Relaxed structures: BaIn on amorphous Al2O3

The learned potential PET-MAD made the oxide and the electrode by melting and quenching. DFT then relaxed the atoms toward forces of 0.1 eV/Å.

A periodic stack of oxide and electrode (Al58Ba14In13O87), relaxed in r2SCAN:
172
Lattice="10.5 0 0 0 10.5 0 0 0 26.7306" pbc="T T T"
O 9.021 5.867 0.192
O 0.729 6.848 0.244
O 4.371 10.304 0.341
Al 1.577 3.059 0.443
O 6.418 6.869 0.405
O 8.776 8.464 0.397
Al 8.482 10.323 0.473
Al 4.644 1.453 0.591
O 3.372 2.686 0.593
O 0.057 3.986 1.023
O 1.788 9.512 1.041
Al 5.08 5.926 1.085
O 0.945 1.524 1.249
O 3.457 6.449 1.438
Al 7.391 7.973 1.365
Al 10.364 5.718 1.498
Al 9.276 2.655 1.738
O 7.08 9.652 1.653
O 9.08 0.837 1.834
O 5.697 1.525 2
O 7.796 3.544 2.375
O 5.717 5.064 2.448
O 1.104 6.096 2.727
Al 0.209 0.865 2.784
Al 1.812 9.437 2.808
Al 6.407 0.115 2.904
O 7.203 7.154 2.929
Al 7.569 5.275 2.999
O 9.299 5.668 3.039
Al 2.744 6.494 3.026
Al 6.397 2.708 3.124
O 10.211 2.451 3.426
O 0.095 9.639 3.398
O 2.076 0.578 3.475
O 2.715 8.156 3.661
O 3.233 5.14 4.032
O 7.057 1.323 4.059
Al 5.047 4.967 4.119
O 5.71 9.448 4.083
O 5.042 3.186 4.186
Al 0.095 6.047 4.206
Al 6.344 7.775 4.327
O 6.967 4.838 4.624
O 5.079 6.631 4.817
Al 10.472 2.955 5.099
O 0.551 7.49 5.067
Al 2.216 0.756 5.219
O 0.689 4.646 5.18
Al 10.236 9.233 5.205
Al 2.247 8.134 5.475
O 9.021 0.134 5.723
O 4.002 0.964 5.671
Al 7.686 1.326 5.745
Al 2.447 4.866 5.651
Al 5.104 10.037 5.724
Al 4.726 2.618 5.848
O 1.488 9.72 5.82
O 1.244 2.038 5.876
O 8.854 2.904 5.876
O 7.106 7.796 5.877
Al 7.52 4.069 6.1
O 3.994 8.737 6.168
O 2.736 6.544 6.275
O 6.433 2.653 6.418
O 3.566 3.782 6.457
Al 4.433 7.051 6.459
O 6.642 10.413 6.543
Al 8.126 9.176 6.584
O 7.75 5.215 7.374
Al 7.109 6.839 7.426
O 5.394 6.692 7.834
O 7.884 8.232 8.205
Ba 1.919 2.233 8.573
Ba 10.472 8.151 8.92
Ba 8.515 3.287 9.239
Ba 6.143 9.567 9.793
Ba 4.402 5.229 9.973
In 0.832 5.025 10.456
In 9.247 0.285 11.006
In 6.987 2.389 12.204
Ba 8.304 6.75 12.212
In 1.442 7.378 12.252
In 4.477 7.437 12.599
In 2.748 4.784 13.107
Ba 3.559 0.448 13.347
In 7.623 9.933 13.308
Ba 10.347 2.694 13.442
In 0.093 9.574 13.777
In 10.367 5.894 14.752
Ba 5.925 4.93 14.892
In 6.73 1.641 15.072
In 5.678 8.556 15.158
In 2.362 3.823 15.9
In 1.251 0.57 16.389
Ba 2.462 7.432 16.483
Ba 8.729 8.887 16.867
Ba 9.227 3.439 17.212
Ba 4.443 1.46 17.59
O 2.158 6.319 19.064
O 9.861 7.647 19.274
O 8.085 4.688 19.476
O 5.026 4.761 19.493
O 6.096 1.968 19.823
O 8.016 9.747 19.784
Al 6.677 5.541 19.932
O 6.83 7.312 19.904
Al 3.551 5.759 19.951
Al 0.711 6.748 20.004
Al 8.476 8.09 20.237
Ba 0.125 0.442 20.439
Al 6.979 0.534 20.446
Al 9.496 3.986 20.376
Al 5.481 3.37 20.665
O 0.069 5.355 20.948
O 4.129 7.224 20.86
Al 5.555 8.252 20.889
O 5.43 10.071 20.989
O 1.31 7.744 21.372
O 3.013 5.064 21.538
O 8.081 1.194 21.592
O 6.242 4.821 21.623
O 4.43 2.529 21.898
Al 4.351 0.612 22.037
O 8.988 7.79 21.954
O 9.181 3.801 22.2
O 2.651 0.471 22.326
Al 2.719 6.856 22.302
O 6.345 7.758 22.38
Al 3.068 3.649 22.595
Al 0.171 4.81 22.733
Al 8.414 2.346 22.801
Al 5.877 6.081 22.828
Al 0.113 7.723 22.817
O 1.364 3.386 22.933
O 1.115 6.261 23.298
O 3.03 8.413 23.288
O 0.35 9.511 23.278
Al 7.887 7.837 23.423
O 4.271 6.265 23.521
Al 2.087 9.868 23.544
O 5.219 0.605 23.645
O 9.73 1.509 23.736
O 7.92 9.605 23.888
Al 5.309 2.33 24.021
O 7.079 2.495 23.958
O 3.914 3.433 24.174
O 7.062 6.313 24.168
Al 9.536 10.291 24.243
Al 0.437 2.704 24.289
O 9.49 7.564 24.421
Al 4.201 7.772 24.436
O 10.104 4.223 24.626
Al 6.388 10.121 24.689
O 5.552 8.66 24.951
O 2.157 10.165 25.302
O 1.268 2.11 25.657
Al 6.614 5.728 25.743
Al 7.274 2.403 25.817
O 7.398 4.222 25.843
O 5.402 2.38 25.913
Al 3.885 3.77 25.944
O 3.218 7.663 25.912
O 7.253 0.546 25.996
O 9.928 10.384 25.975
Al 9.175 4.257 26.122
Al 9.726 7.345 26.139
O 4.953 5.148 26.24
O 2.313 4.624 26.305
Al 1.019 0.469 26.516
Al 3.087 9.32 26.579
O 8.846 2.567 26.676
Al 2.366 6.332 26.676

A periodic stack of oxide and electrode (Al58Ba14In13O87), relaxed in r2SCAN:
172
Lattice="10.5 0 0 0 10.5 0 0 0 26.8938" pbc="T T T"
O 7.359 2.67 0.247
O 2.569 2.095 0.391
O 2.427 10.087 0.411
O 6.997 7.702 0.537
Al 8.455 1.369 0.769
Al 2.321 8.034 0.823
Al 0.521 10.141 0.789
O 5.309 3.764 1.098
Al 7.089 4.37 1.136
O 4.197 8.057 1.054
O 0.331 3.32 1.197
Al 1.502 4.829 1.324
O 0.716 8.533 1.623
Al 2.607 1.002 1.74
O 2.2 6.545 1.832
O 10.488 5.494 2.159
O 1.007 0.655 2.306
O 6.62 5.775 2.272
Al 7.365 7.366 2.314
O 8.774 0.998 2.388
Al 4.274 3.488 2.51
O 8.063 3.925 2.548
Al 9.8 3.896 2.461
O 2.755 4.302 2.487
Al 0.231 7.171 2.692
O 3.866 1.71 2.847
Al 4.553 8.199 2.796
O 6.28 8.555 3.112
O 8.951 7.454 3.172
Al 10.158 1.12 3.419
Al 2.637 5.819 3.553
O 3.832 9.58 3.698
Al 6.89 4.683 3.838
O 4.159 6.804 3.841
O 10.18 2.914 3.888
O 5.148 4.03 3.969
O 1.268 6.901 4.138
Al 4.398 0.753 4.234
O 6.146 0.606 4.716
Al 6.523 9.35 4.729
O 10.2 0.103 4.771
O 6.948 6.288 4.806
O 7.57 3.417 5.037
O 2.542 4.651 4.968
Al 8.674 7.061 5
Al 9.316 3.717 5.246
O 9.401 5.439 5.185
Al 5.289 6.707 5.289
O 7.987 8.831 5.443
Al 3.537 9.191 5.532
Al 4.123 4.024 5.689
O 5.221 8.483 5.683
O 3.534 0.464 5.769
Al 6.735 2.055 5.793
Al 1.132 7.092 5.886
Al 9.572 9.595 5.98
O 10.058 7.851 6.07
O 5.111 2.567 6.22
O 2.481 8.129 6.334
Al 1.472 4.087 6.366
O 4.716 5.529 6.41
O 10.355 3.159 6.593
O 2.859 3.157 6.876
O 1.233 5.718 7.02
Al 3.784 1.632 7.232
O 7.729 1.805 7.197
O 9.607 10.483 7.48
Al 9.493 1.764 7.689
Ba 3.412 6.608 8.434
Ba 9.63 5.786 8.557
Ba 7.616 9.898 9.107
Ba 6.295 3.078 9.444
In 9.703 2.811 10.279
Ba 2.414 0.641 10.623
In 1.784 4.243 10.836
In 1.194 7.286 11.098
In 9.033 0.624 12.081
In 5.933 0.885 12.152
Ba 4.196 6.205 12.75
Ba 8.121 8.056 13.119
In 0.872 2.591 13.231
Ba 8.172 3.756 13.669
In 0.856 5.721 13.772
Ba 1.234 9.349 13.788
In 4.875 9.398 14.032
In 6.89 0.766 15.137
Ba 3.534 2.502 15.159
In 2.731 6.217 16.17
In 10.111 7.413 16.286
Ba 10.222 0.833 16.52
In 3.189 9.739 16.483
In 10.385 4.51 16.732
Ba 6.626 8.438 17.401
Ba 6.431 3.421 18.124
Al 3.86 0.007 19.029
Ba 1.533 7.422 19.493
O 4.546 1.628 19.729
O 8.025 8.497 19.719
O 2.28 10.083 19.679
O 7.442 1.607 19.781
O 10.054 0.77 20.132
O 4.888 4.201 20.254
O 5.164 9.794 20.252
O 2.026 2.24 20.441
Al 9.111 9.711 20.427
Al 5.991 0.903 20.546
Al 8.948 2.179 20.535
O 9.925 3.64 20.465
Al 1.31 0.61 20.635
Al 3.72 2.919 20.683
O 5.701 7.082 20.771
Al 7.55 7.144 20.765
Al 1.017 3.525 21.122
O 7.456 5.284 21.201
O 10.353 8.712 21.214
O 2.347 4.667 21.308
Al 5.658 5.36 21.256
Al 4.706 8.46 21.345
O 2.992 8.2 21.613
O 8.379 10.209 22.009
O 6.089 1.313 22.23
O 8.416 2.572 22.225
O 1.364 0.169 22.4
Al 8.408 4.358 22.432
O 7.994 7.581 22.425
O 3.957 2.904 22.528
Al 1.792 8.9 22.75
O 0.869 2.874 22.82
Al 3.352 4.573 22.758
Al 9.344 8.746 22.779
O 4.949 5.391 22.929
O 5.44 8.812 22.974
Al 7.844 1.083 23.074
O 9.805 5.044 23.298
Al 0.713 1.295 23.631
Al 5.149 1.992 23.623
O 0.336 8.218 23.62
Al 6.941 8.178 23.716
Al 0.695 4.213 23.938
O 7.485 4.565 24.009
O 9.532 0.862 24.081
O 2.272 5.078 24.069
O 2.73 8.925 24.218
Al 4.304 9.487 24.173
O 4.074 0.734 24.386
O 8.305 9.071 24.431
O 6.713 1.14 24.518
Al 5.829 5.174 24.545
O 6.668 6.902 24.927
O 5.246 3.425 24.975
O 1.604 1.587 25.123
Al 8.948 4.826 25.085
Al 0.38 7.788 25.329
O 10.3 3.669 25.377
O 9.553 6.588 25.549
Al 9.176 10.34 25.507
O 5.378 9.119 25.585
Al 2.781 5.745 25.678
O 4.53 6.109 25.775
Al 6.234 0.158 25.914
Al 3.109 0.969 25.969
O 1.88 7.24 26.133
Al 7.955 6.899 26.204
O 10.4 9.244 26.181
Al 0.886 2.655 26.538
Al 5.639 2.733 26.587
O 1.999 4.519 26.584
O 7.814 5.159 26.588
Al 5.318 7.59 26.565
O 7.794 0.011 26.684
O 4.958 1.114 26.715
O 10.088 1.09 26.851

A periodic stack of oxide and electrode (Al58Ba14In13O87), relaxed in r2SCAN:
172
Lattice="10.5 0 0 0 10.5 0 0 0 27.3413" pbc="T T T"
O 8.248 8.619 0.113
O 0.499 0.918 0.3
O 5.937 0.31 0.377
O 8.146 2.126 0.495
O 5.629 7.682 0.474
Al 6.367 6.131 0.736
Al 6.555 9.142 0.692
Al 9.325 7.416 0.877
Al 9.69 1.69 1.186
Al 2.001 1.668 1.321
O 4.87 5.262 1.431
Al 3.318 6.266 1.353
Al 1.847 8.993 1.534
O 7.882 6.59 1.734
Al 7.003 1.16 1.778
O 0.355 7.919 1.808
O 3.013 2.998 2.061
O 2.192 0.106 2.283
O 5.931 2.45 2.288
Al 4.696 3.628 2.324
O 3.128 7.897 2.264
O 6.905 9.814 2.326
O 0.513 2.325 2.361
O 2.064 5.484 2.415
O 8.78 1.097 2.614
Al 0.917 6.682 3.083
O 9.883 5.883 3.394
Al 8.136 6.245 3.414
Al 2.289 3.885 3.473
Al 10.033 1.594 3.72
O 4.063 4.359 3.9
Al 2.242 0.505 4.02
Al 6.866 9.26 3.98
Al 3.521 8.09 4.078
O 7.773 4.722 4.266
O 7.991 7.794 4.29
O 5.409 8.257 4.29
O 1.593 7.636 4.415
O 2.671 2.143 4.522
O 0.528 0.352 4.587
O 3.298 9.786 4.718
O 9.743 2.901 4.822
O 1.185 4.598 4.779
Al 9.77 4.731 4.772
O 7.104 0.121 5.028
Al 4.189 5.175 5.436
O 3.788 6.868 5.431
Al 6.846 4.048 5.642
O 5.571 2.667 5.688
Al 3.792 2.408 5.892
Al 5.487 7.489 5.937
Al 8.573 7.503 5.965
O 5.821 5.502 6.061
O 9.222 5.866 6.095
Al 6.755 1.326 6.213
Al 1.179 7.665 6.168
O 10.013 8.484 6.227
Al 0.212 10.128 6.235
O 3.254 4.056 6.49
Al 3.437 9.876 6.53
Al 9.636 2.534 6.558
O 7.855 2.813 6.571
Al 1.53 4.617 6.557
O 7.061 7.942 6.816
O 1.76 9.304 6.77
O 3.651 1.042 6.966
O 9.888 0.891 7.052
O 1.419 6.26 7.147
O 4.735 8.784 7.063
O 0.229 3.682 7.262
O 6.545 0.485 7.738
Al 6.312 9.232 7.992
Ba 9.756 5.551 8.931
Ba 8.755 1.14 9.501
Ba 4.891 6.207 9.516
Ba 4.594 1.397 9.616
In 6.744 9.06 10.748
In 7.271 3.946 10.96
In 1.436 2.588 11.224
In 7.788 6.615 12.149
Ba 9.787 9.632 12.469
Ba 1.482 6.465 12.554
In 4.952 7.544 12.659
In 6.785 1.197 12.788
In 9.312 2.747 12.81
Ba 3.359 0.301 13.725
Ba 4.862 4.258 13.667
In 1.413 3.298 14.109
Ba 8.944 5.294 15.121
Ba 7.14 8.858 15.449
In 0.738 8.458 15.476
In 3.81 7.792 15.586
In 1.999 5.534 15.985
In 6.287 1.939 16.065
Ba 9.844 1.354 16.652
In 2.697 2.778 16.782
Ba 3.926 10.346 18.017
Ba 5.031 5.201 18.282
Ba 0.63 7.208 18.758
O 8.803 1.387 19.066
Al 8.081 10.236 19.36
O 6.297 3.374 20.026
Al 7.72 2.323 20.062
O 2.02 9.526 20.195
O 9.682 9.507 20.262
O 6.48 6.126 20.455
O 2.802 6.62 20.526
O 9.305 6.554 20.563
O 6.978 0.728 20.654
O 4.293 1.302 20.66
O 4.816 8.861 20.724
O 0.898 1.794 20.759
O 8.814 3.623 20.845
Al 0.599 10.424 20.805
Al 8.019 5.36 20.908
O 3.29 3.679 20.959
Al 3.053 8.334 20.976
Al 2.651 1.962 21.093
Al 4.996 2.954 21.056
Al 6.138 7.665 21.222
Al 5.487 0.008 21.283
Al 9.156 8.166 21.35
Al 10.42 3.189 21.559
Al 2.534 5.22 21.583
O 7.523 8.59 21.64
O 0.746 4.838 21.857
O 0.524 10.219 22.547
O 8.206 5.653 22.697
O 10.322 7.696 22.705
O 2.714 8.214 22.698
O 2.665 1.493 22.808
O 5.154 2.888 22.809
Al 10.031 5.943 22.838
O 5.603 7.313 22.914
O 5.12 0.023 22.988
O 3.468 5.481 23.135
O 10.479 2.593 23.22
Al 3.922 7.196 23.547
Al 1.13 1.02 23.625
Al 1.106 8.712 23.599
Al 4.24 1.531 23.726
Al 6.919 6.366 23.788
Al 4.61 4.229 23.914
O 5.878 5.198 24.483
O 10.279 5.336 24.509
Al 5.303 9.652 24.577
O 3.6 3.041 24.731
O 1.748 10.062 24.654
Al 10.444 3.438 24.858
O 1.553 7.378 24.929
O 8.071 6.975 25.03
O 4.168 8.239 24.999
O 4.518 0.594 25.25
O 6.86 9.406 25.173
O 0.96 1.829 25.276
O 9.898 9.493 25.492
Al 8.35 8.722 25.637
O 8.858 3.674 25.661
Al 2.373 2.775 25.923
Al 8.763 5.521 25.872
O 1.323 4.186 26.014
Al 1.051 5.974 25.98
Al 2.744 8.086 26.065
Al 0.777 10.378 26.151
O 5.832 2.792 26.428
Al 7.423 3.307 26.714
Al 4.908 1.395 26.77
O 10.005 6.321 26.948
O 7.361 5.098 27.023
O 2.579 6.574 27.084
O 1.978 9.269 27.142
O 3.107 1.782 27.194

A periodic stack of oxide and electrode (Al58Ba14In13O87), relaxed in r2SCAN:
172
Lattice="10.5 0 0 0 10.5 0 0 0 26.4492" pbc="T T T"
O 8.233 3.175 0.138
O 9.165 5.788 0.16
O 8.43 0.447 0.267
Al 5.174 5.149 0.502
O 5.604 3.36 0.664
O 6.182 6.534 0.832
Al 7.979 7.045 0.756
O 3.493 5.175 1.024
O 4.029 8.491 1.045
O 4.766 0.741 1.126
O 1.133 6.243 1.277
Al 2.388 7.549 1.252
Al 3.155 10.164 1.277
Al 0.902 2.086 1.418
Al 7.17 3.206 1.567
O 7.224 8.618 1.699
O 1.69 3.513 1.922
O 1.727 9.126 1.883
Al 8.664 0.642 1.975
O 2.313 1.118 2.011
Al 5.539 8.015 1.987
O 7.138 1.533 2.39
O 9.98 1.78 2.443
O 8.805 6.877 2.365
Al 2.18 5.187 2.457
O 9.522 9.75 2.6
Al 5.516 0.813 2.736
O 7.083 4.481 2.702
O 2.92 6.834 2.867
Al 8.42 8.467 3.044
Al 2.825 2.526 3.13
O 5.309 9.598 3.138
Al 0.726 9.188 3.346
O 3.416 4.171 3.532
O 5.501 6.969 3.584
Al 9.813 6.215 3.655
O 4.431 1.756 3.792
O 0.766 5.248 3.882
Al 6.757 5.625 3.961
Al 10.438 1.413 4.13
O 10.319 7.856 4.117
O 1.508 2.214 4.351
Al 3.639 7.309 4.4
O 7.574 8.653 4.595
O 2.196 8.527 4.692
O 0.483 10.328 4.725
O 8.352 6.091 4.77
Al 5.914 9.246 4.772
O 8.889 1.154 4.952
Al 4.166 4.475 5.077
O 5.911 4.768 5.31
O 6.107 0.395 5.4
Al 1.412 5.302 5.547
O 3.168 5.887 5.485
Al 4.739 1.637 5.647
O 4.49 8.567 5.614
Al 0.699 8.201 5.833
Al 8.223 7.557 5.975
Al 2.967 9.48 6.029
Al 7.538 1.505 6.107
Al 1.982 2.206 6.056
O 3.625 3.107 6.073
O 3.229 0.717 6.186
Al 9.688 0.076 6.261
O 0.595 6.546 6.398
O 1.101 3.809 6.46
O 9.612 8.787 6.477
O 6.08 2.456 6.603
O 8.468 3.186 6.563
Al 6.881 4.093 6.8
O 0.404 1.439 6.855
O 1.724 9.017 7.172
Al 10.121 3.141 7.333
O 8.258 0.451 7.355
Ba 6.676 8.954 8.556
Ba 0.097 6.977 8.852
Ba 3.767 3.907 9.062
Ba 1.328 0.343 9.208
In 7.129 5.362 9.24
Ba 7.582 1.766 9.684
In 10.254 3.652 10.025
In 4.373 0.916 11.11
In 9.275 9.34 11.384
In 1.661 5.147 11.668
Ba 4.721 6.697 11.865
In 5.947 3.355 12.253
In 6.543 9.739 12.298
Ba 8.505 5.861 12.363
In 2.931 2.741 13.16
Ba 9.905 2.152 13.295
Ba 1.936 8.963 13.495
In 8.73 9.064 14.334
In 1.543 5.148 14.61
Ba 5.544 1.169 14.914
In 5.817 8.145 14.896
In 5.032 4.713 15.03
Ba 8.649 6.099 16.518
In 0.242 9.238 16.502
Ba 3.151 7.207 17.143
Ba 1.772 2.009 17.168
Ba 7.917 10.34 18.497
O 9.776 6.34 18.762
Al 10.295 8.032 19.062
O 3.156 0.794 19.377
O 0.388 0.889 19.368
O 1.486 8.505 19.821
O 8.236 1.992 19.931
Al 1.704 10.33 19.852
Al 9.738 5.212 20.077
O 0.128 3.612 20.231
O 9.073 8.705 20.166
Al 9.929 1.964 20.324
O 5.415 3.065 20.345
O 7.98 4.665 20.338
Al 3.992 1.912 20.418
O 1.353 5.92 20.44
Al 7.161 3.127 20.728
O 3.038 3.371 20.84
O 6.602 7.434 20.796
Al 1.592 4.302 21.029
Al 2.328 7.299 21.057
O 3.832 5.99 21.242
O 3.845 8.444 21.261
Al 4.561 4.35 21.4
Al 7.859 8.607 21.43
Al 7.634 6.043 21.571
O 9.461 6.056 21.622
O 1.917 0.02 21.657
Al 5.087 7.174 21.75
O 7.374 10.19 21.81
O 4.455 0.995 21.946
O 9.864 1.288 22.018
O 6.149 5.167 22.038
Al 3.562 9.956 22.099
O 7.03 2.333 22.437
Al 8.174 0.961 22.628
O 1.091 4.604 22.683
O 1.47 7.532 22.748
Al 0.226 6.209 22.828
Al 0.817 0.72 22.853
O 7.916 7.546 22.864
Al 5.369 2.038 23.12
O 4.655 3.64 23.089
O 5.342 7 23.539
O 3.508 9.331 23.743
O 1.447 2.103 23.789
Al 5.525 5.165 23.839
Al 0.664 3.704 24.122
Al 1.865 8.575 24.245
O 1.001 10.16 24.243
Al 6.95 7.46 24.35
O 8.424 0.637 24.354
O 10.057 5.896 24.393
O 9.483 3.289 24.491
O 7.133 5.482 24.65
O 5.152 1.267 24.743
O 6.148 9.271 24.954
Al 4.557 10.007 25.004
Al 1.831 1.147 25.294
Al 8.67 4.756 25.265
O 4.502 4.952 25.284
O 1.363 4.601 25.489
Al 7.78 9.823 25.511
Al 9.078 1.865 25.648
O 1.643 7.589 25.692
O 8.134 8.065 25.652
O 3.021 10.439 25.936
O 3.056 2.538 25.953
Al 2.968 4.314 26.021
Al 0.438 6.157 26.059
O 0.375 1.635 26.251
Al 4.694 2.021 26.35

A periodic stack of oxide and electrode (Al58Ba14In13O87), relaxed in r2SCAN:
172
Lattice="10.5 0 0 0 10.5 0 0 0 25.7009" pbc="T T T"
O 7.649 8.198 0.069
Al 10.028 3.015 0.326
O 7.031 5.637 0.656
Al 0.139 6.106 0.736
O 9.142 1.575 1.019
O 1.339 2.942 1.009
O 1.84 6.104 0.986
O 4.513 1.361 1.273
O 6.602 3.109 1.263
O 4.063 4.232 1.259
O 9.888 4.593 1.298
O 2.465 9.134 1.339
Al 7.37 1.487 1.372
Al 4.94 10.017 1.545
Al 9.954 0.061 1.553
O 6.703 10.351 1.579
O 0.009 7.55 1.834
Al 7.283 8.663 1.771
O 5.522 8.223 1.922
Al 4.992 2.887 2.022
Al 2.873 5.244 2.101
O 0.913 0.69 2.213
Al 1.785 7.775 2.236
Al 7.026 5.628 2.463
Al 1.457 2.479 2.74
O 7.825 7.202 2.748
O 8.844 9.503 2.659
O 3.136 6.829 2.913
Al 2.362 10.35 2.873
Al 9.635 4.355 3.042
O 7.718 1.617 3.22
O 4.14 10.048 3.154
O 7.92 4.35 3.309
Al 4.784 7.308 3.262
Al 9.46 7.584 3.278
O 2.203 4.234 3.395
O 5.53 5.693 3.385
O 10.414 2.878 3.551
O 2.578 1.497 3.704
O 5.45 3.028 3.714
O 1.494 8.99 3.697
O 10.057 5.865 3.758
Al 8.1 0.114 4.066
Al 7.286 3.013 4.376
Al 4.957 9.938 4.732
O 9.768 0.149 4.815
Al 4.968 4.351 4.85
O 4.924 8.156 4.803
O 6.637 10.325 4.947
Al 10.106 1.878 5.025
O 9.877 7.93 5.018
Al 2.402 4.726 5.177
Al 0.478 9.321 5.159
Al 2.773 1.752 5.447
O 3.872 5.723 5.389
Al 10.066 6.182 5.497
O 8.565 2.483 5.578
O 3.504 3.348 5.615
O 6.452 4.053 5.773
O 3.814 0.291 5.878
O 1.088 2.039 5.936
O 1.074 5.446 6.054
Al 4.63 7.109 6.208
O 8.83 5.567 6.496
O 1.402 9.411 6.602
O 6.04 6.545 7.03
Al 7.186 5.211 7.055
O 3.702 8.091 7.301
Al 3.028 9.771 7.291
Ba 6.287 1.697 7.713
Ba 10.253 3.596 7.72
Ba 1.237 7.396 8.511
Ba 5.48 7.742 9.379
In 3.383 0.431 9.863
In 7.533 4.404 9.963
Ba 3.689 3.954 10.65
In 0.056 4.729 10.889
In 6.338 0.421 11.138
Ba 0.061 0.771 11.05
In 2.488 8.02 11.672
Ba 8.747 8.191 11.881
In 6.34 5.674 12.681
In 5.415 8.369 12.905
Ba 8.078 2.936 13.316
In 1.208 3.248 13.3
Ba 3.117 0.382 13.659
In 10.108 5.679 13.698
In 4.845 3.24 13.951
In 0.778 8.356 14.224
In 6.536 0.089 14.537
Ba 3.314 6.082 14.684
In 9.765 0.203 14.856
Ba 7.808 7.041 15.773
Ba 0.577 3.189 16.772
Ba 5.364 2.669 17.551
Ba 1.336 8.885 17.939
Al 2.948 5.402 18.404
O 3.079 3.566 18.721
Al 8.446 3.979 18.754
O 6.718 4.313 19.111
O 9.635 7.797 19.206
O 3.805 8.549 19.178
O 6.958 9.687 19.191
O 8.391 2.077 19.322
O 6.581 7.238 19.257
O 0.502 2.817 19.531
O 1.715 6.534 19.589
Al 5.472 8.701 19.562
O 4.187 5.906 19.665
Al 8.033 8.256 19.662
O 0.674 0.208 19.804
Al 5.917 5.659 19.806
Al 7.314 0.792 19.975
Al 2.183 2.841 20.004
O 9.627 5.048 20.103
Al 9.92 1.433 20.181
Al 0.015 6.6 20.172
Al 3.15 7.367 20.437
O 5.73 1.294 20.464
O 8.712 0.141 20.896
O 2.876 1.41 20.912
Al 1.772 10.471 21.117
Al 0.042 3.946 21.164
O 1.86 4.052 21.328
O 5.407 8.555 21.344
O 2.165 8.726 21.257
O 7.986 8.066 21.436
Al 4.502 1.695 21.614
O 6.274 5.568 21.605
O 10.039 2.352 21.726
O 4.542 3.481 21.997
O 0.164 6.957 21.998
O 3.455 6.521 22.061
Al 3.19 4.745 22.212
Al 6.618 7.213 22.26
Al 8.563 9.573 22.268
Al 6.181 4.026 22.565
O 7.386 2.726 22.683
Al 1.061 8.431 22.689
O 0.947 10.302 22.695
O 9.807 4.556 22.779
Al 5.374 9.508 22.855
O 7.035 10.069 23.018
O 4.67 0.662 23.095
Al 9.476 6.213 23.232
Al 9.304 2.869 23.281
O 9.663 8.764 23.395
Al 7.319 1.197 23.641
O 7.691 6.534 23.624
O 5.517 7.872 23.647
O 9.049 0.98 23.685
O 3.02 5.064 23.95
Al 3.655 6.864 23.857
O 2.365 8.186 24.093
Al 0.186 0.454 24.204
O 5.868 4.216 24.328
O 0.397 2.4 24.468
O 3.669 2.656 24.826
O 8.661 3.501 24.94
O 10.026 6.719 24.918
O 1.894 0.482 25.015
Al 4.739 1.197 25.064
O 6.511 1.405 25.142
Al 4.226 4.494 25.129
Al 6.458 6.909 25.084
Al 9.264 8.365 25.065
Al 2.025 2.229 25.242
O 4.69 6.325 25.257
Al 2.711 9.461 25.333
O 4.426 9.92 25.444
Al 7.132 4.05 25.562
O 10.123 9.795 25.667
